Relaxed structures from a DFT study of these cases:
- an O vacancy with added 2 H near the interface of amorphous Al2O3 on amorphous InGaZn4O7
- an O vacancy near the interface of amorphous Al2O3 on amorphous InGaZn4O7

They can include metastable forms and reference structures, such as a clean host or a free molecule. Learned potentials proposed many of the starting structures, and made any amorphous part.

A periodic cell (Al52Ga11H2In11O154Zn44, charge +2), relaxed in r2SCAN:
274
Lattice="11 0 0 0 11 0 0 0 25.5228" pbc="T T T"
O 2.17 0.3 0.022
Al 3.609 1.334 0.04
Zn 3.55 4.36 0.058
Zn 0.542 1.311 0.192
O 5.497 3.866 0.179
O 8.569 7.76 0.188
Zn 2.298 6.905 0.321
Al 10.678 4.574 0.366
Zn 5.094 8.635 0.376
Ga 6.655 0.502 0.483
Zn 10.531 7.897 0.453
O 7.01 9.731 0.579
In 7.569 5.833 0.654
O 3.211 8.809 0.791
Zn 8.61 2.327 1.41
O 2.998 5.578 1.464
O 6.011 7.197 1.457
O 3.922 1.875 1.702
O 10.415 1.572 1.839
O 6.862 1.369 2.1
O 7.736 3.998 2.072
O 0.857 7.6 2.117
In 7.741 8.463 2.12
In 5.672 3.19 2.237
O 10.84 4.479 2.17
Zn 4.465 6.501 2.396
Zn 1.355 5.715 2.584
O 8.713 6.629 2.602
Zn 2.361 8.876 2.602
Zn 10.691 10.898 2.755
Ga 3.031 0.948 3.035
O 9.519 9.38 2.966
O 1.651 10.663 3.045
Zn 0.332 2.776 3.168
O 4.854 4.863 3.383
Zn 10.451 7.678 3.515
In 8.94 4.825 3.628
O 3.776 7.882 3.638
O 6.938 9.574 3.683
Zn 6.275 0.536 3.756
O 4.362 10.924 3.79
O 2.144 2.403 3.855
O 5.385 2.426 4.302
Zn 5.237 8.925 4.431
O 1.953 5.457 4.472
Ga 8.654 10.045 4.604
O 10.187 3.365 4.731
In 3.417 3.838 4.697
O 10.284 0.18 4.782
Zn 5.743 5.731 4.861
O 0.903 8.378 4.863
O 9.906 6.319 5.081
Zn 2.583 7.313 5.091
Zn 1.058 10.334 5.087
O 7.653 0.49 5.343
O 7.545 4.956 5.266
O 6.343 7.353 5.608
Zn 4.288 0.505 5.653
Zn 9.427 1.636 5.845
In 0.359 4.851 5.752
O 8.884 8.685 5.829
In 6.48 3.106 5.938
Ga 8.129 6.878 5.93
O 2.431 0.235 6.178
O 4.779 4.492 6.179
O 5.033 9.747 6.196
O 1.844 3.593 6.643
In 10.727 7.99 6.601
Zn 1.47 1.681 6.873
O 3.263 7.703 6.863
Zn 6.646 10.719 6.859
O 5.43 1.459 7.007
O 8.131 2.578 7.113
Zn 5.336 8.135 7.253
O 0.56 6.186 7.426
Zn 2.794 9.59 7.391
O 10.668 1.541 7.507
O 0.788 9.454 7.542
O 8.719 6.93 7.754
Zn 4.647 5.069 7.998
Zn 2.3 6.813 8.252
O 6.683 9.577 8.421
Zn 4.204 1.147 8.489
Zn 9.692 2.915 8.491
Ga 1.927 3.831 8.506
O 5.568 6.711 8.546
Zn 0.007 10.89 8.535
Zn 6.942 2.182 8.595
O 2.597 2.156 8.916
Zn 10.184 5.801 8.89
O 3.804 10.298 8.939
O 5.909 3.914 8.963
Zn 7.203 5.679 8.963
O 3.054 5.116 9.14
O 8.707 4.532 9.211
In 8.304 8.518 9.178
O 0.31 4.005 9.341
O 9.434 10.219 9.588
O 5.636 1.384 9.886
O 2.364 7.636 9.944
O 8.532 2.097 10.035
Zn 5.621 10.251 10.084
O 10.367 7.199 10.234
O 1.099 10.986 10.154
Zn 5.466 7.343 10.402
O 7.477 7.102 10.477
Ga 5.396 3.099 10.582
Ga 8.463 0.407 10.743
In 2.759 9.585 10.657
In 2.151 1.658 10.924
Ga 8.433 3.776 10.949
Ga 0.99 7.258 11.087
Zn 3.345 5.263 11.217
Zn 10.689 9.977 11.234
Zn 0.367 4.391 11.302
O 4.682 8.867 11.285
O 7.126 10.36 11.298
O 3.824 3.267 11.55
O 6.737 3.857 11.597
O 9.587 4.962 11.754
Zn 8.964 6.958 11.799
O 4.93 6.132 11.911
O 1.589 5.743 12.048
O 1.112 8.862 11.99
O 3.024 0.174 12.08
O 9.688 0.425 12.111
O 0.757 2.67 12.081
O 9.323 8.748 12.542
Zn 6.5 5.426 12.791
Ga 10.275 1.87 13
Zn 4.655 7.808 13.018
Zn 7.631 9.589 12.991
O 8.777 2.916 13.249
H 6.104 1.673 13.445
Zn 4.43 3.427 13.532
O 8.092 6.219 13.632
Zn 10.936 8.728 13.57
Zn 9.456 4.838 13.764
Al 2.996 10.958 13.78
O 2.935 7.34 13.918
Zn 1.591 2.908 14.088
Al 1.767 5.917 14.063
O 6.35 8.279 14.084
O 3.362 1.629 14.245
Ga 7.201 2.513 14.167
O 2.916 4.456 14.181
O 0.259 7.01 14.215
O 0.375 1.319 14.314
O 6.186 4.161 14.316
O 0.153 4.294 14.356
O 4.146 9.767 14.439
O 7.218 10.591 14.634
O 1.631 9.991 14.672
Al 7.62 7.323 14.976
Al 2.856 8.637 15.056
H 3.571 1.847 15.166
Al 5.763 9.765 15.255
Al 0.434 0.13 15.557
O 7.93 1.923 15.829
O 9.101 7.928 15.82
O 9.785 10.491 15.839
Al 8.156 0.201 15.95
Al 10.897 6.893 15.937
Al 5.936 4.774 16.037
O 1.464 5.789 16.005
O 1.865 3.154 16.126
O 4.701 3.157 16.145
O 4.384 5.695 16.078
Al 0.319 4.296 16.164
Al 3.227 4.3 16.151
O 6.927 6.349 16.26
O 9.926 5.528 16.484
O 5.307 0.166 16.55
O 3.125 8.209 16.689
O 6.274 8.856 16.702
O 7.367 4.108 16.992
O 0.364 8.32 16.963
Al 9.769 9.099 16.953
O 0.901 0.555 17.098
Al 4.823 1.753 17.218
O 10.713 3.114 17.285
Al 1.441 2.131 17.541
Al 8.466 5.401 17.494
Al 3.54 6.44 17.524
Al 7.787 2.483 17.554
O 7.731 10.967 17.682
O 3.224 1.55 17.91
O 3.108 4.691 17.945
Al 6.418 7.475 17.856
Al 1.872 8.576 17.94
Al 6.056 10.227 17.966
O 6.157 2.301 18.312
O 5.038 6.563 18.512
O 7.767 6.607 18.609
O 2.38 7.107 18.688
O 9.505 9.46 18.652
O 8.998 1.912 18.752
O 2.216 10.015 18.837
Al 10.346 3.179 19.046
O 9.151 4.554 19.015
O 6.006 8.84 19.114
Al 9.001 0.177 19.203
Al 3.262 0.38 19.223
O 1.282 2.87 19.158
O 5.046 0.143 19.285
Al 2.556 4.151 19.537
Al 5.745 3.11 19.815
Al 9.983 8.49 20.045
O 6.478 4.688 20.096
O 1.133 5.27 20.095
Al 8.226 5.594 20.143
O 0.717 8.411 20.096
O 3.977 3.095 20.151
Al 5.211 5.923 20.152
O 10.663 0.267 20.261
Al 2.003 6.92 20.385
Al 1.169 10.142 20.424
O 9.386 6.954 20.463
O 7.778 10.93 20.512
Al 5.027 8.64 20.59
O 3.58 5.554 20.678
Al 6.084 0.344 20.8
O 2.438 0.403 20.8
O 10.469 3.053 20.925
O 3.3 8.319 20.998
O 5.912 2.045 21.206
O 5.851 7.17 21.233
Al 0.573 4.326 21.439
O 9.459 9.174 21.602
O 5.309 10.002 21.649
Al 10.732 1.454 21.654
Al 4.24 2.613 21.895
O 8.386 5.531 22.024
O 2.193 3.747 22.082
O 1.825 6.626 22.172
Al 9.023 7.289 22.182
Al 8.406 10.511 22.205
O 0.933 10.043 22.356
O 9.231 1.145 22.52
Al 3.285 5.322 22.549
Al 2.333 0.301 22.586
O 3.943 1.127 22.802
O 4.712 4.072 22.845
Al 2.969 8.063 22.771
O 1.045 1.608 22.938
O 6.855 0.295 23.037
O 10.799 4.781 22.991
O 7.64 7.899 23.042
Al 5.97 7.216 23.116
O 4.202 6.82 23.199
Al 8.958 4.568 23.349
O 10.431 7.492 23.272
O 7.548 3.376 23.414
Al 10.618 9.303 23.395
Al 5.074 10.569 23.385
O 3.248 9.834 23.502
Al 7.899 1.657 23.555
Al 0.798 6.347 23.673
Al 1.62 3.255 23.793
O 8.977 9.945 23.876
Al 6.039 4.205 24.019
O 2.275 5.091 24.129
O 5.754 8.867 24.096
O 6.521 5.869 24.242
O 1.92 7.862 24.243
Al 7.715 8.893 24.549
O 3.003 2.719 24.761
Al 2.119 9.555 25.031
O 5.044 0.406 25.096
O 0.388 3.149 25.14
O 9.071 4.727 25.141
O 0.292 9.54 25.11
O 8.04 1.478 25.282
O 0.34 6.14 25.451

A periodic cell (Al52Ga11H2In11O154Zn44, charge +1, net moment 1 μB), relaxed in r2SCAN:
274
Lattice="11 0 0 0 11 0 0 0 25.5228" pbc="T T T"
Al 3.617 1.34 0.012
Zn 3.539 4.382 0.049
Zn 0.546 1.321 0.186
O 5.493 3.886 0.165
O 8.553 7.743 0.172
Al 10.678 4.566 0.361
Zn 2.235 6.957 0.398
Zn 5.081 8.621 0.379
Ga 6.644 0.488 0.492
Zn 10.504 7.883 0.455
O 7.001 9.718 0.579
In 7.555 5.811 0.673
O 3.203 8.838 0.796
Zn 8.593 2.316 1.4
O 5.989 7.19 1.446
O 2.979 5.58 1.455
O 3.918 1.861 1.674
O 10.398 1.555 1.802
O 6.854 1.357 2.095
O 7.716 3.98 2.056
O 0.866 7.585 2.104
In 7.726 8.442 2.126
In 5.657 3.184 2.236
O 10.835 4.46 2.156
Zn 4.45 6.489 2.403
Zn 1.348 5.678 2.605
O 8.682 6.592 2.558
Zn 2.362 8.884 2.623
Zn 10.658 10.884 2.732
Ga 3.02 0.949 3.017
O 9.512 9.346 2.964
O 1.629 10.67 2.999
Zn 0.302 2.754 3.167
O 4.83 4.847 3.372
Zn 10.464 7.664 3.515
In 8.921 4.807 3.621
O 3.763 7.876 3.636
O 6.932 9.577 3.673
Zn 6.26 0.541 3.766
O 2.124 2.396 3.823
O 4.34 10.916 3.775
O 5.386 2.412 4.285
Zn 5.234 8.916 4.427
O 1.931 5.455 4.485
Ga 8.64 10.036 4.611
O 10.154 3.343 4.716
In 3.385 3.823 4.708
O 10.261 0.176 4.759
Zn 5.723 5.722 4.85
O 0.906 8.399 4.851
O 9.894 6.335 5.045
Zn 1.047 10.359 5.04
Zn 2.571 7.3 5.096
O 7.64 0.485 5.346
O 7.532 4.964 5.256
Zn 4.249 0.5 5.643
O 6.321 7.361 5.572
Zn 9.409 1.634 5.847
In 0.325 4.832 5.761
In 6.466 3.1 5.932
Ga 8.108 6.867 5.911
O 8.861 8.688 5.857
O 2.391 0.223 6.169
O 4.768 4.486 6.16
O 5.012 9.749 6.183
O 1.826 3.575 6.649
In 10.726 7.998 6.583
Zn 1.442 1.663 6.916
O 3.235 7.704 6.869
Zn 6.614 10.734 6.856
O 5.389 1.459 6.994
O 8.112 2.577 7.119
Zn 5.301 8.131 7.226
O 0.525 6.191 7.428
Zn 2.759 9.592 7.388
O 10.633 1.51 7.533
O 0.77 9.413 7.611
O 8.655 6.87 7.74
Zn 4.612 5.073 7.965
Zn 2.248 6.835 8.26
O 6.655 9.594 8.416
Zn 4.156 1.151 8.474
Zn 9.671 2.909 8.506
Ga 1.898 3.828 8.513
O 5.538 6.705 8.506
Zn 6.919 2.176 8.592
Zn 10.976 10.863 8.572
O 2.541 2.14 8.931
O 5.881 3.922 8.935
Zn 7.183 5.651 8.924
Zn 10.157 5.768 8.876
O 3.75 10.305 8.936
O 3.026 5.131 9.117
In 8.277 8.502 9.108
O 8.683 4.507 9.258
O 0.302 4.01 9.386
O 9.412 10.171 9.628
O 5.589 1.401 9.862
O 8.515 2.075 10.043
O 2.332 7.626 9.981
Zn 5.586 10.272 10.056
O 10.34 7.149 10.239
O 1.045 10.968 10.213
O 7.43 7.1 10.417
Zn 5.435 7.329 10.351
Ga 5.343 3.114 10.544
Ga 8.446 0.385 10.737
In 2.715 9.58 10.668
In 2.107 1.658 10.956
Ga 8.394 3.729 10.994
Zn 3.326 5.309 11.143
Ga 0.945 7.255 11.106
O 4.673 8.872 11.214
Zn 0.358 4.406 11.344
Zn 10.664 9.946 11.308
O 7.052 10.436 11.313
O 3.761 3.304 11.496
O 6.672 3.855 11.586
Zn 8.873 6.891 11.716
O 9.556 4.945 11.785
O 4.894 6.157 11.905
O 3.039 0.154 12.043
O 0.682 2.661 12.119
O 1.609 5.769 12.097
O 1.007 8.801 12.102
O 9.625 0.365 12.159
O 9.192 8.656 12.528
Zn 6.388 5.364 12.815
Zn 4.755 7.919 12.946
Ga 10.193 1.843 13.015
Zn 7.595 9.667 12.97
O 8.648 2.857 13.149
H 5.968 1.645 13.442
Zn 4.296 3.336 13.473
O 7.987 6.184 13.631
Zn 10.673 8.409 13.613
Al 3.053 0.101 13.77
Zn 9.317 4.8 13.751
O 3.096 7.478 13.904
Al 2.026 6.059 14.037
O 6.364 8.375 14.048
Zn 1.493 2.908 14.12
O 3.198 1.769 14.168
Ga 7.114 2.431 14.152
O 2.824 4.442 14.207
O 0.213 1.38 14.413
O 6.109 4.083 14.374
O 0.45 6.932 14.379
O 4.231 9.913 14.409
O 10.875 4.159 14.508
O 7.267 10.653 14.641
O 1.746 10.128 14.717
Al 7.625 7.408 14.911
Al 2.953 8.793 15.034
H 3.822 2.243 15.324
Al 5.808 9.837 15.262
Al 0.464 0.128 15.559
O 9.083 7.965 15.739
O 7.874 1.925 15.813
O 9.828 10.478 15.88
Al 8.211 0.216 15.976
O 4.276 2.853 16.044
Al 6.099 4.957 15.972
O 4.447 5.499 16.112
O 1.94 5.924 16.058
Al 0.371 6.761 16.125
Al 10.919 3.977 16.228
Al 3.05 4.321 16.158
O 6.824 6.536 16.178
O 1.557 3.227 16.311
O 5.337 0.166 16.592
O 3.226 8.304 16.661
O 6.326 8.922 16.699
O 10.247 5.596 16.789
O 7.517 4.278 16.898
Al 9.807 9.029 16.919
O 0.455 8.333 16.975
O 0.895 0.576 17.121
Al 4.853 1.708 17.264
O 9.902 3.051 17.254
Al 3.511 6.385 17.446
Al 8.037 2.641 17.484
Al 1.646 2.008 17.618
Al 8.679 5.405 17.641
O 7.795 10.948 17.701
Al 6.418 7.489 17.794
Al 1.987 8.625 17.91
O 3.134 4.62 17.984
Al 6.126 10.235 17.98
O 3.284 1.506 18.061
O 6.191 2.482 18.16
O 5.022 6.579 18.455
O 7.782 6.614 18.567
O 2.384 7.109 18.639
O 9.552 9.421 18.638
O 2.289 10.014 18.883
O 8.836 1.888 19.005
O 1.095 2.944 18.991
Al 10.215 3.09 19.136
O 5.996 8.835 19.098
Al 8.982 0.13 19.212
O 9.14 4.564 19.18
O 5.166 0.206 19.311
Al 3.38 0.314 19.34
Al 2.528 4.167 19.562
Al 5.762 3.117 19.742
O 6.452 4.711 20.079
O 1.114 5.288 20.087
Al 5.177 5.933 20.09
O 0.744 8.403 20.133
Al 10.012 8.494 20.059
O 3.974 3.081 20.158
Al 8.144 5.641 20.201
O 10.7 0.251 20.269
Al 2.01 6.933 20.358
O 9.334 6.99 20.474
Al 1.194 10.133 20.455
O 7.804 10.805 20.541
O 3.56 5.556 20.649
Al 5.051 8.625 20.581
O 2.463 0.397 20.841
Al 6.164 0.344 20.887
O 10.502 3.026 20.972
O 3.32 8.307 20.981
O 5.972 2.076 21.158
O 5.865 7.145 21.198
Al 0.537 4.367 21.443
O 9.54 9.176 21.644
O 5.291 9.993 21.637
Al 10.753 1.425 21.681
Al 4.325 2.603 21.877
O 2.155 3.775 22.044
O 8.357 5.563 22.054
O 1.827 6.638 22.159
Al 9.036 7.304 22.203
Al 8.434 10.473 22.225
O 0.954 10.053 22.388
O 9.242 1.119 22.528
Al 3.277 5.317 22.526
Al 2.354 0.308 22.627
O 3.987 1.128 22.787
O 4.716 4.075 22.825
Al 2.977 8.052 22.763
O 1.07 1.609 22.945
O 6.846 0.307 22.962
O 10.767 4.819 22.985
O 7.63 7.948 23.002
Al 5.978 7.208 23.094
O 4.214 6.809 23.165
O 10.436 7.489 23.298
O 7.545 3.377 23.399
Al 8.943 4.584 23.362
Al 10.624 9.3 23.406
Al 5.07 10.544 23.382
Al 7.898 1.656 23.536
O 3.266 9.823 23.491
Al 0.815 6.348 23.681
Al 1.638 3.259 23.773
O 8.972 9.941 23.901
Al 6.036 4.216 24.012
O 2.271 5.084 24.1
O 5.75 8.858 24.093
O 6.54 5.877 24.221
O 1.943 7.85 24.247
Al 7.704 8.883 24.558
O 3.03 2.732 24.73
Al 2.119 9.551 25.022
O 5.05 0.397 25.075
O 0.402 3.157 25.114
O 9.065 4.713 25.146
O 0.296 9.521 25.119
O 8.011 1.465 25.26
O 0.337 6.134 25.447
O 2.17 0.316 25.456

A periodic cell (Al52Ga11H2In11O154Zn44, charge +1, net moment 1 μB), relaxed in r2SCAN:
274
Lattice="11 0 0 0 11 0 0 0 25.5228" pbc="T T T"
Al 3.621 1.339 0.019
Zn 3.544 4.38 0.05
Zn 0.549 1.319 0.189
O 5.497 3.888 0.166
O 8.557 7.743 0.173
Al 10.683 4.565 0.36
Zn 2.244 6.954 0.393
Zn 10.51 7.886 0.448
Zn 5.086 8.62 0.382
Ga 6.65 0.49 0.493
O 7.008 9.721 0.581
In 7.559 5.813 0.672
O 3.207 8.835 0.796
Zn 8.598 2.32 1.402
O 2.985 5.58 1.457
O 5.996 7.191 1.451
O 3.921 1.866 1.68
O 10.403 1.558 1.806
O 6.857 1.362 2.096
O 7.719 3.985 2.059
O 0.868 7.588 2.103
In 7.731 8.445 2.128
In 5.66 3.188 2.238
O 10.84 4.462 2.155
Zn 4.454 6.491 2.406
Zn 1.351 5.683 2.603
O 8.691 6.598 2.562
Zn 2.363 8.886 2.622
Zn 10.664 10.889 2.74
Ga 3.023 0.952 3.022
O 9.515 9.352 2.969
O 1.634 10.671 3.007
Zn 0.307 2.759 3.168
O 4.835 4.851 3.379
Zn 10.466 7.667 3.514
In 8.924 4.812 3.624
O 3.766 7.88 3.637
O 6.935 9.578 3.677
Zn 6.266 0.543 3.766
O 2.128 2.4 3.83
O 4.346 10.919 3.776
O 5.387 2.415 4.29
Zn 5.232 8.925 4.429
O 1.934 5.458 4.485
Ga 8.643 10.039 4.614
O 10.158 3.348 4.719
In 3.39 3.829 4.712
O 10.265 0.179 4.765
Zn 5.725 5.729 4.859
O 0.908 8.4 4.851
O 9.896 6.34 5.052
Zn 2.575 7.304 5.098
Zn 1.051 10.359 5.05
O 7.643 0.489 5.348
O 7.535 4.969 5.259
Zn 4.257 0.513 5.643
O 6.325 7.367 5.58
Zn 9.409 1.639 5.848
In 0.328 4.84 5.763
In 6.47 3.107 5.933
Ga 8.112 6.873 5.917
O 8.865 8.694 5.864
O 2.4 0.235 6.169
O 4.772 4.491 6.17
O 5.009 9.756 6.187
In 10.731 8.004 6.586
O 1.832 3.584 6.653
Zn 1.439 1.675 6.897
O 3.239 7.708 6.87
Zn 6.614 10.739 6.858
O 5.396 1.467 7.002
O 8.112 2.583 7.123
Zn 5.304 8.134 7.228
O 0.53 6.197 7.432
Zn 2.77 9.599 7.387
O 10.638 1.52 7.53
O 0.777 9.432 7.596
O 8.658 6.878 7.747
Zn 4.612 5.07 7.982
Zn 2.259 6.836 8.263
O 6.651 9.597 8.417
Zn 4.16 1.163 8.479
Zn 9.669 2.917 8.502
Ga 1.899 3.835 8.517
O 5.537 6.709 8.514
Zn 6.912 2.19 8.597
Zn 10.983 10.873 8.568
O 2.553 2.157 8.947
Zn 7.178 5.659 8.938
Zn 10.156 5.778 8.877
O 3.753 10.316 8.941
O 5.874 3.925 8.962
O 3.027 5.133 9.138
In 8.273 8.509 9.112
O 8.682 4.516 9.257
O 0.298 4.011 9.382
O 9.416 10.176 9.618
O 5.591 1.402 9.875
O 8.515 2.08 10.039
O 2.334 7.648 9.972
Zn 5.588 10.278 10.059
O 10.351 7.149 10.249
O 1.047 10.98 10.213
O 7.43 7.11 10.427
Zn 5.427 7.342 10.355
Ga 5.346 3.108 10.575
Ga 8.448 0.389 10.73
In 2.715 9.597 10.669
In 2.103 1.673 10.959
Ga 8.398 3.734 10.989
Ga 0.963 7.259 11.107
Zn 3.335 5.28 11.175
O 4.667 8.886 11.227
Zn 0.354 4.418 11.335
Zn 10.662 9.944 11.3
O 7.062 10.43 11.309
O 3.783 3.291 11.559
O 6.684 3.86 11.598
Zn 8.885 6.905 11.72
O 9.555 4.946 11.787
O 4.9 6.162 11.905
O 3.017 0.175 12.069
O 9.633 0.374 12.145
O 0.685 2.679 12.125
O 1.611 5.769 12.098
O 1.024 8.812 12.096
O 9.212 8.678 12.519
Zn 6.416 5.394 12.801
Ga 10.197 1.841 13.015
Zn 4.751 7.915 12.953
Zn 7.601 9.663 12.97
O 8.656 2.855 13.158
H 5.945 1.69 13.466
Zn 4.364 3.382 13.559
O 8.008 6.212 13.624
Zn 10.694 8.431 13.609
Al 3.015 0.039 13.782
Zn 9.315 4.808 13.753
O 3.091 7.458 13.906
Al 2.014 6.047 14.05
O 6.365 8.376 14.048
Zn 1.463 2.943 14.114
O 3.184 1.71 14.232
Ga 7.124 2.449 14.163
O 2.817 4.424 14.191
O 0.254 1.355 14.381
O 6.155 4.125 14.369
O 0.437 6.934 14.37
O 4.214 9.887 14.419
O 10.863 4.16 14.522
O 7.258 10.661 14.633
O 1.723 10.083 14.727
Al 7.622 7.41 14.921
H 3.639 2.055 15.122
Al 2.946 8.756 15.052
Al 5.802 9.84 15.262
Al 0.457 0.122 15.56
O 9.078 7.972 15.747
O 7.878 1.926 15.816
O 9.821 10.485 15.879
Al 8.198 0.214 15.977
O 4.323 2.905 15.981
Al 6.08 4.95 15.989
O 1.914 5.906 16.042
O 4.434 5.535 16.09
Al 0.355 6.767 16.119
Al 10.934 3.996 16.246
Al 3.086 4.295 16.154
O 6.83 6.528 16.186
O 1.566 3.223 16.299
O 5.338 0.174 16.579
O 3.219 8.284 16.677
O 6.315 8.922 16.696
O 10.236 5.606 16.794
O 7.505 4.274 16.912
Al 9.802 9.035 16.922
O 0.451 8.336 16.975
O 0.899 0.577 17.114
Al 4.854 1.757 17.18
O 9.908 3.058 17.255
Al 3.507 6.386 17.442
Al 8.035 2.64 17.49
Al 1.656 2.008 17.607
Al 8.668 5.406 17.643
O 7.79 10.942 17.701
Al 6.416 7.49 17.797
Al 1.976 8.617 17.926
O 3.304 1.516 18.025
O 3.141 4.62 17.976
Al 6.114 10.244 17.978
O 6.195 2.459 18.153
O 5.021 6.573 18.452
O 7.777 6.614 18.575
O 2.378 7.096 18.641
O 9.553 9.423 18.641
O 2.295 10.023 18.871
O 8.842 1.885 19.001
O 1.103 2.942 18.982
Al 10.22 3.09 19.133
O 5.998 8.833 19.093
Al 8.979 0.128 19.213
O 9.141 4.563 19.181
O 5.164 0.188 19.325
Al 3.388 0.331 19.318
Al 2.532 4.163 19.554
Al 5.76 3.103 19.729
O 6.45 4.7 20.074
O 1.119 5.281 20.087
Al 5.181 5.927 20.086
O 0.751 8.408 20.115
Al 10.018 8.494 20.059
O 3.971 3.074 20.153
Al 8.144 5.64 20.202
O 10.704 0.251 20.267
Al 2.016 6.925 20.36
Al 1.203 10.139 20.444
O 9.341 6.989 20.475
O 7.806 10.804 20.544
O 3.563 5.552 20.648
Al 5.055 8.625 20.578
O 2.471 0.405 20.827
Al 6.162 0.337 20.887
O 10.51 3.022 20.968
O 3.322 8.306 20.978
O 5.974 2.071 21.152
O 5.868 7.141 21.194
Al 0.542 4.363 21.445
O 9.548 9.177 21.645
O 5.303 9.98 21.648
Al 10.758 1.421 21.68
Al 4.332 2.6 21.873
O 2.158 3.773 22.049
O 8.358 5.563 22.055
O 1.829 6.637 22.158
Al 9.04 7.303 22.203
Al 8.437 10.473 22.227
O 0.965 10.049 22.377
O 9.248 1.118 22.529
Al 3.281 5.315 22.526
Al 2.364 0.307 22.613
O 3.994 1.125 22.783
O 4.72 4.072 22.824
Al 2.98 8.053 22.761
O 1.077 1.603 22.945
O 6.851 0.308 22.969
O 10.769 4.819 22.983
O 7.634 7.95 23
Al 5.982 7.209 23.09
O 4.218 6.809 23.163
O 10.44 7.489 23.298
O 7.549 3.376 23.4
Al 8.946 4.584 23.362
Al 10.631 9.301 23.398
Al 5.076 10.543 23.386
Al 7.904 1.656 23.538
O 3.27 9.825 23.493
Al 0.819 6.347 23.68
Al 1.645 3.254 23.774
O 8.978 9.94 23.901
Al 6.04 4.216 24.011
O 2.276 5.083 24.102
O 5.756 8.856 24.099
O 6.544 5.877 24.22
O 1.947 7.85 24.246
Al 7.708 8.883 24.558
O 3.036 2.729 24.733
Al 2.125 9.552 25.022
O 5.053 0.398 25.079
O 0.406 3.155 25.113
O 9.07 4.713 25.147
O 0.301 9.524 25.112
O 8.018 1.467 25.263
O 0.342 6.134 25.447
O 2.175 0.313 25.474
